Relaxed structures from a DFT study of O on C's site at the 90° Shockley partial in C (Fd-3m)

They can include metastable forms and reference structures, such as a clean host or a free molecule. Learned potentials proposed many of the starting structures, and made any amorphous part.

The defect in the dipole's cell (C575O), relaxed in r2SCAN:
576
Lattice="12.3639 -12.4029 0.0097 13.8274 12.4029 -0.0127 0 0 10.0687" pbc="T T T"
C 12.924 -10.568 0.015
C 14.336 -10.036 0.017
C 9.91 -8.527 0.011
C 14.277 -8.491 0.013
C 11.361 -7.994 0.012
C 15.7 -7.958 0.01
C 6.916 -6.471 0.011
C 11.338 -6.441 0.01
C 15.688 -6.431 0.01
C 8.391 -5.933 0.004
C 12.797 -5.925 0.011
C 17.129 -5.924 0.003
C 12.816 -4.38 0.012
C 17.147 -4.404 0.011
C 5.401 -3.851 0.004
C 14.281 -3.872 0.012
C 18.592 -3.916 0.015
C 9.894 -3.845 0.008
C 18.636 -2.375 0.035
C 9.957 -2.289 0.011
C 14.346 -2.33 0.014
C 2.362 -1.815 0.015
C 11.474 -1.79 0.012
C 15.81 -1.833 0.018
C 15.926 -0.282 0.019
C 2.198 -0.247 0.032
C 11.623 -0.244 0.022
C 0.711 0.264 0.015
C 4.98 0.318 0.047
C 13.106 0.261 0.012
C 13.247 1.807 0.011
C 22.372 1.756 0.002
C 4.833 1.894 0.007
C 8.996 1.931 0.019
C 19.255 2.199 0.022
C 14.736 2.315 0.01
C 23.809 2.327 0.001
C 10.428 2.378 0.009
C 19.261 3.797 0.01
C 10.485 3.903 0.006
C 14.813 3.859 0.007
C 20.753 4.338 0.002
C 11.932 4.396 0.004
C 16.299 4.362 0.007
C 11.955 5.928 0.002
C 16.318 5.919 0.003
C 7.638 5.954 -0.004
C 9.08 6.441 0.007
C 13.401 6.441 0
C 17.789 6.438 0.003
C 9.077 7.952 0.015
C 13.384 7.982 -0.003
C 17.768 8.006 -0.002
C 10.504 8.465 -0.007
C 14.823 8.504 -0.003
C 14.759 10.052 -0.004
C 20.077 -1.924 0.095
C 17.372 0.208 0.059
C 8.773 0.448 0.176
C 20.384 -0.456 0.376
C 7.272 0.459 0.844
C 21.894 -0.443 1.077
C 6.945 1.947 1.14
C 7.66 -3.817 1.235
C 7.672 -2.234 1.205
C 22.117 -1.939 1.249
C 24.748 0.244 1.245
C 8.325 2.478 1.25
C 5.481 4.462 1.232
C 12.594 10.033 1.248
C 10.751 -10.589 1.267
C 12.176 -10.052 1.271
C 12.107 -8.505 1.27
C 16.424 -8.467 1.262
C 9.146 -8.031 1.268
C 13.543 -7.981 1.271
C 9.126 -6.454 1.265
C 13.523 -6.439 1.269
C 17.842 -6.435 1.256
C 6.178 -5.945 1.269
C 10.6 -5.928 1.269
C 14.969 -5.923 1.269
C 19.284 -5.95 1.263
C 6.169 -4.351 1.26
C 10.615 -4.367 1.269
C 14.989 -4.39 1.27
C 19.291 -4.449 1.274
C 20.723 -3.963 1.304
C 12.099 -3.861 1.272
C 16.441 -3.892 1.27
C 20.719 -2.468 1.335
C 16.496 -2.357 1.273
C 3.131 -2.322 1.274
C 12.165 -2.315 1.274
C 17.944 -1.88 1.28
C 4.59 -1.762 1.283
C 13.652 -1.808 1.274
C 9.261 -1.741 1.252
C 13.774 -0.262 1.276
C 18.064 -0.325 1.255
C 4.437 -0.199 1.343
C 9.513 -0.189 1.315
C 15.248 0.243 1.275
C 2.893 0.293 1.304
C 10.969 0.283 1.288
C 19.896 1.685 1.324
C 11.098 1.833 1.273
C 15.428 1.788 1.271
C 2.713 1.856 1.269
C 21.538 2.213 1.263
C 12.561 2.331 1.271
C 16.961 2.278 1.272
C 4.1 2.405 1.26
C 17.026 3.834 1.265
C 21.491 3.81 1.258
C 12.634 3.872 1.265
C 8.345 3.963 1.258
C 18.526 4.329 1.272
C 9.784 4.428 1.262
C 14.1 4.38 1.264
C 9.8 5.939 1.264
C 14.125 5.925 1.261
C 18.532 5.917 1.263
C 11.237 6.441 1.26
C 15.586 6.439 1.26
C 11.226 7.967 1.256
C 15.567 7.993 1.258
C 12.651 8.492 1.254
C 17.021 8.525 1.258
C 14.006 10.566 1.252
C 13.859 12.137 1.253
C 19.538 0.152 1.441
C 7.369 -0.158 2.318
C 22.499 0.196 2.43
C 6.205 2.473 2.436
C 12.927 -10.568 2.53
C 14.337 -10.034 2.534
C 9.905 -8.531 2.525
C 14.277 -8.493 2.529
C 11.359 -7.997 2.527
C 15.7 -7.966 2.526
C 6.917 -6.47 2.527
C 11.337 -6.444 2.527
C 15.686 -6.44 2.526
C 8.39 -5.928 2.521
C 12.797 -5.926 2.528
C 17.123 -5.936 2.52
C 12.816 -4.381 2.529
C 17.136 -4.425 2.526
C 8.394 -4.343 2.513
C 18.575 -3.959 2.527
C 14.282 -3.873 2.529
C 5.433 -3.822 2.523
C 9.889 -3.838 2.528
C 18.594 -2.476 2.539
C 22.827 -2.404 2.516
C 9.94 -2.279 2.534
C 14.348 -2.332 2.53
C 5.391 -2.221 2.515
C 2.354 -1.818 2.528
C 11.466 -1.786 2.538
C 15.811 -1.834 2.529
C 7.019 -1.699 2.452
C 15.929 -0.285 2.522
C 24.043 -0.294 2.474
C 2.192 -0.246 2.538
C 17.391 0.189 2.5
C 0.715 0.264 2.52
C 13.103 0.262 2.544
C 17.651 1.737 2.546
C 13.248 1.808 2.532
C 22.339 1.757 2.495
C 4.808 1.944 2.526
C 8.964 1.88 2.519
C 14.738 2.316 2.529
C 23.799 2.318 2.507
C 10.413 2.355 2.527
C 19.26 3.806 2.548
C 10.476 3.892 2.522
C 14.814 3.861 2.524
C 6.202 3.969 2.473
C 20.754 4.341 2.523
C 11.928 4.39 2.522
C 16.302 4.364 2.524
C 7.631 4.458 2.509
C 11.953 5.924 2.519
C 16.321 5.923 2.519
C 7.638 5.958 2.518
C 9.082 6.439 2.526
C 13.4 6.438 2.518
C 17.796 6.445 2.519
C 9.08 7.943 2.536
C 13.383 7.98 2.514
C 17.779 8.023 2.514
C 10.502 8.469 2.517
C 14.821 8.502 2.514
C 14.756 10.049 2.511
C 11.853 10.546 2.501
C 19.977 -1.946 2.631
C 11.614 -0.242 2.555
C 8.82 0.318 2.556
C 19.248 2.226 2.575
C 5.03 0.446 2.698
C 19.652 -0.463 2.916
C 6.52 0.455 3.377
C 18.143 -0.45 3.625
C 21.956 -0.319 3.72
C 24.737 0.244 3.748
C 6.848 1.935 3.672
C 10.742 -10.591 3.779
C 12.171 -10.054 3.786
C 12.105 -8.507 3.787
C 16.423 -8.462 3.789
C 9.157 -8.013 3.785
C 13.542 -7.983 3.788
C 9.134 -6.447 3.782
C 13.523 -6.441 3.787
C 17.844 -6.435 3.776
C 6.178 -5.945 3.785
C 10.604 -5.924 3.785
C 14.967 -5.927 3.786
C 19.285 -5.945 3.787
C 6.169 -4.354 3.78
C 10.619 -4.367 3.785
C 14.988 -4.395 3.787
C 19.293 -4.443 3.794
C 20.729 -3.959 3.808
C 12.103 -3.861 3.787
C 16.435 -3.901 3.785
C 7.656 -3.818 3.771
C 20.721 -2.455 3.834
C 16.49 -2.377 3.787
C 3.121 -2.332 3.78
C 12.172 -2.315 3.79
C 7.665 -2.231 3.753
C 17.925 -1.93 3.773
C 22.097 -1.895 3.766
C 4.558 -1.763 3.779
C 13.661 -1.807 3.789
C 9.222 -1.741 3.813
C 13.795 -0.262 3.793
C 4.288 -0.192 3.841
C 15.28 0.243 3.784
C 2.843 0.287 3.806
C 10.919 0.289 3.825
C 20.128 1.718 3.842
C 11.089 1.833 3.793
C 15.436 1.789 3.788
C 2.708 1.86 3.786
C 12.56 2.329 3.788
C 16.957 2.286 3.786
C 21.584 2.287 3.784
C 4.1 2.421 3.787
C 8.289 2.397 3.76
C 17.024 3.839 3.784
C 21.524 3.843 3.778
C 8.328 3.926 3.768
C 12.634 3.872 3.783
C 18.523 4.343 3.791
C 9.775 4.408 3.778
C 14.101 4.379 3.782
C 5.484 4.458 3.753
C 9.795 5.926 3.78
C 14.125 5.924 3.778
C 18.531 5.922 3.781
C 11.236 6.434 3.775
C 15.586 6.437 3.778
C 11.226 7.959 3.771
C 15.565 7.99 3.773
C 12.651 8.491 3.77
C 17.017 8.52 3.773
C 12.595 10.035 3.763
C 14.008 10.567 3.766
C 13.862 12.137 3.757
C 9.366 -0.194 3.862
C 20.504 0.17 3.949
C 6.428 -0.177 4.832
C 12.924 -10.569 5.049
C 9.91 -8.526 5.045
C 14.277 -8.491 5.047
C 11.361 -7.994 5.046
C 15.7 -7.958 5.045
C 6.919 -6.468 5.046
C 11.338 -6.441 5.045
C 15.688 -6.432 5.044
C 8.393 -5.931 5.038
C 12.798 -5.924 5.046
C 17.129 -5.924 5.038
C 8.399 -4.352 5.029
C 12.818 -4.379 5.047
C 17.149 -4.405 5.044
C 5.401 -3.851 5.038
C 14.285 -3.87 5.046
C 9.895 -3.844 5.042
C 22.832 -2.42 5.024
C 5.342 -2.294 5.029
C 9.958 -2.289 5.046
C 14.355 -2.327 5.047
C 2.361 -1.815 5.049
C 11.476 -1.79 5.047
C 15.829 -1.831 5.041
C 6.796 -1.725 4.964
C 15.993 -0.288 5.013
C 24.091 -0.288 5.006
C 17.537 0.192 4.977
C 22.645 0.187 4.967
C 0.709 0.264 5.048
C 13.114 0.261 5.048
C 17.694 1.734 5.017
C 13.252 1.806 5.047
C 22.371 1.756 5.033
C 4.833 1.894 5.042
C 14.742 2.313 5.043
C 23.808 2.326 5.035
C 10.428 2.378 5.044
C 6.206 2.453 4.969
C 19.266 3.808 5.046
C 10.485 3.903 5.04
C 14.816 3.858 5.042
C 6.197 3.959 5.002
C 20.756 4.345 5.038
C 7.63 4.448 5.024
C 11.932 4.396 5.039
C 16.302 4.359 5.042
C 11.955 5.928 5.036
C 16.319 5.918 5.039
C 7.638 5.952 5.032
C 9.082 6.435 5.039
C 13.401 6.441 5.035
C 17.789 6.439 5.038
C 9.08 7.939 5.046
C 13.384 7.982 5.031
C 17.768 8.006 5.033
C 10.505 8.462 5.024
C 14.823 8.504 5.032
C 14.759 10.052 5.03
C 11.86 10.542 5.016
C 14.335 -10.036 5.051
C 18.595 -3.92 5.053
C 18.639 -2.393 5.06
C 20.085 -1.938 5.125
C 2.197 -0.247 5.066
C 11.626 -0.244 5.058
C 4.98 0.318 5.081
C 8.995 1.932 5.055
C 19.261 2.224 5.061
C 8.773 0.448 5.211
C 20.406 -0.45 5.367
C 7.272 0.459 5.879
C 21.906 -0.447 6.115
C 7.672 -2.234 6.24
C 6.945 1.947 6.175
C 10.751 -10.588 6.3
C 12.175 -10.051 6.305
C 12.107 -8.505 6.304
C 16.425 -8.466 6.297
C 9.147 -8.03 6.303
C 13.544 -7.98 6.305
C 9.128 -6.453 6.3
C 13.525 -6.438 6.304
C 17.842 -6.433 6.291
C 6.179 -5.944 6.304
C 10.601 -5.927 6.304
C 14.972 -5.921 6.303
C 19.283 -5.947 6.302
C 6.169 -4.351 6.294
C 10.617 -4.367 6.304
C 14.994 -4.386 6.304
C 19.292 -4.443 6.31
C 20.731 -3.976 6.327
C 12.102 -3.86 6.306
C 16.448 -3.885 6.303
C 7.661 -3.817 6.269
C 3.131 -2.322 6.309
C 12.17 -2.313 6.308
C 16.513 -2.347 6.302
C 17.97 -1.865 6.308
C 22.124 -1.944 6.28
C 4.59 -1.762 6.317
C 13.663 -1.806 6.305
C 9.261 -1.741 6.287
C 13.799 -0.263 6.302
C 18.133 -0.316 6.287
C 9.513 -0.189 6.349
C 15.301 0.244 6.286
C 24.745 0.244 6.277
C 2.892 0.293 6.338
C 10.97 0.283 6.322
C 19.914 1.688 6.348
C 11.099 1.833 6.307
C 15.448 1.784 6.297
C 2.713 1.856 6.303
C 21.538 2.212 6.299
C 12.563 2.33 6.304
C 16.978 2.266 6.297
C 4.1 2.406 6.295
C 8.325 2.478 6.285
C 17.034 3.828 6.301
C 21.494 3.811 6.293
C 12.635 3.872 6.299
C 8.345 3.964 6.293
C 18.53 4.331 6.308
C 9.784 4.428 6.297
C 14.102 4.379 6.298
C 5.481 4.463 6.267
C 9.8 5.938 6.299
C 14.125 5.924 6.295
C 18.533 5.918 6.298
C 11.238 6.441 6.294
C 15.587 6.439 6.295
C 11.226 7.967 6.291
C 15.567 7.993 6.292
C 12.651 8.493 6.288
C 17.021 8.525 6.292
C 12.594 10.033 6.281
C 14.005 10.567 6.286
C 13.857 12.138 6.285
C 20.737 -2.498 6.351
C 4.436 -0.199 6.378
C 19.595 0.153 6.449
C 7.369 -0.158 7.353
C 8.394 -4.343 7.547
C 5.39 -2.221 7.55
C 7.019 -1.699 7.487
C 24.048 -0.291 7.512
C 17.417 0.213 7.513
C 22.52 0.195 7.473
C 22.345 1.754 7.531
C 23.8 2.319 7.542
C 6.204 2.473 7.471
C 6.202 3.97 7.508
C 7.631 4.459 7.544
C 13.383 7.98 7.548
C 17.779 8.023 7.549
C 14.82 8.503 7.548
C 14.755 10.05 7.545
C 11.856 10.547 7.536
C 12.926 -10.568 7.564
C 14.337 -10.033 7.568
C 9.906 -8.531 7.56
C 14.277 -8.492 7.564
C 11.36 -7.996 7.562
C 15.701 -7.964 7.56
C 6.917 -6.471 7.561
C 11.338 -6.443 7.562
C 15.688 -6.436 7.56
C 8.39 -5.928 7.556
C 12.798 -5.925 7.562
C 17.125 -5.93 7.555
C 12.819 -4.379 7.563
C 17.142 -4.414 7.561
C 14.286 -3.869 7.562
C 18.576 -3.934 7.568
C 5.433 -3.822 7.558
C 9.889 -3.838 7.562
C 18.62 -2.419 7.573
C 22.831 -2.403 7.552
C 9.941 -2.279 7.568
C 14.355 -2.327 7.563
C 20.033 -1.93 7.624
C 2.353 -1.817 7.562
C 11.469 -1.786 7.57
C 15.827 -1.828 7.559
C 15.956 -0.28 7.557
C 2.191 -0.246 7.571
C 11.619 -0.243 7.585
C 0.713 0.264 7.554
C 8.82 0.318 7.59
C 13.115 0.262 7.571
C 17.678 1.732 7.596
C 13.253 1.807 7.562
C 4.808 1.944 7.561
C 8.964 1.88 7.553
C 19.259 2.217 7.608
C 14.744 2.313 7.558
C 10.414 2.355 7.561
C 19.264 3.803 7.581
C 10.476 3.893 7.557
C 14.817 3.858 7.556
C 20.756 4.339 7.558
C 11.929 4.39 7.556
C 16.304 4.36 7.557
C 11.953 5.924 7.553
C 16.322 5.922 7.553
C 7.639 5.961 7.554
C 9.083 6.44 7.562
C 13.399 6.438 7.552
C 17.797 6.444 7.554
C 9.081 7.945 7.57
C 10.503 8.47 7.552
C 19.975 -0.48 7.72
C 5.029 0.447 7.733
C 6.52 0.455 8.411
C 6.848 1.935 8.706
C 10.743 -10.591 8.815
C 12.172 -10.054 8.821
C 12.105 -8.506 8.821
C 16.423 -8.461 8.823
C 9.157 -8.015 8.82
C 13.543 -7.982 8.822
C 9.134 -6.448 8.816
C 13.523 -6.44 8.821
C 17.844 -6.432 8.81
C 6.177 -5.947 8.82
C 10.604 -5.924 8.819
C 14.969 -5.924 8.82
C 19.285 -5.939 8.82
C 6.169 -4.355 8.814
C 10.618 -4.367 8.819
C 14.988 -4.391 8.822
C 19.294 -4.432 8.827
C 12.103 -3.86 8.821
C 16.438 -3.898 8.822
C 20.73 -3.946 8.842
C 7.656 -3.818 8.805
C 16.489 -2.368 8.828
C 3.121 -2.331 8.815
C 12.172 -2.315 8.823
C 7.665 -2.231 8.787
C 17.927 -1.929 8.835
C 22.106 -1.888 8.807
C 4.558 -1.763 8.813
C 13.661 -1.807 8.821
C 9.222 -1.741 8.846
O 17.967 -0.419 8.848
C 13.793 -0.261 8.823
C 21.983 -0.312 8.778
C 15.274 0.247 8.819
C 24.742 0.245 8.787
C 2.842 0.287 8.84
C 11.09 1.833 8.825
C 15.432 1.79 8.821
C 2.708 1.86 8.821
C 12.561 2.328 8.819
C 16.953 2.283 8.823
C 21.584 2.279 8.818
C 4.1 2.421 8.821
C 8.29 2.397 8.794
C 17.024 3.837 8.819
C 21.523 3.837 8.813
C 8.328 3.927 8.802
C 12.634 3.872 8.816
C 18.523 4.338 8.824
C 9.775 4.41 8.813
C 14.101 4.378 8.814
C 5.484 4.46 8.787
C 9.794 5.93 8.816
C 14.125 5.923 8.811
C 18.531 5.92 8.815
C 11.236 6.435 8.811
C 15.585 6.437 8.811
C 11.226 7.961 8.807
C 15.565 7.99 8.807
C 12.651 8.492 8.805
C 17.017 8.52 8.807
C 12.595 10.036 8.799
C 14.008 10.567 8.802
C 13.863 12.138 8.794
C 20.728 -2.439 8.863
C 4.288 -0.192 8.875
C 9.367 -0.194 8.895
C 20.508 0.157 8.922
C 10.92 0.289 8.856
C 20.129 1.696 8.861
C 6.428 -0.177 9.865
C 6.796 -1.725 9.998
C 24.096 -0.287 10.05
C 22.652 0.192 10.016
C 6.206 2.453 10.003
C 6.197 3.96 10.036
C 8.398 -4.353 10.063
C 22.831 -2.419 10.061
C 5.342 -2.294 10.063
C 17.661 1.728 10.061
C 7.63 4.449 10.057
C 11.86 10.543 10.056
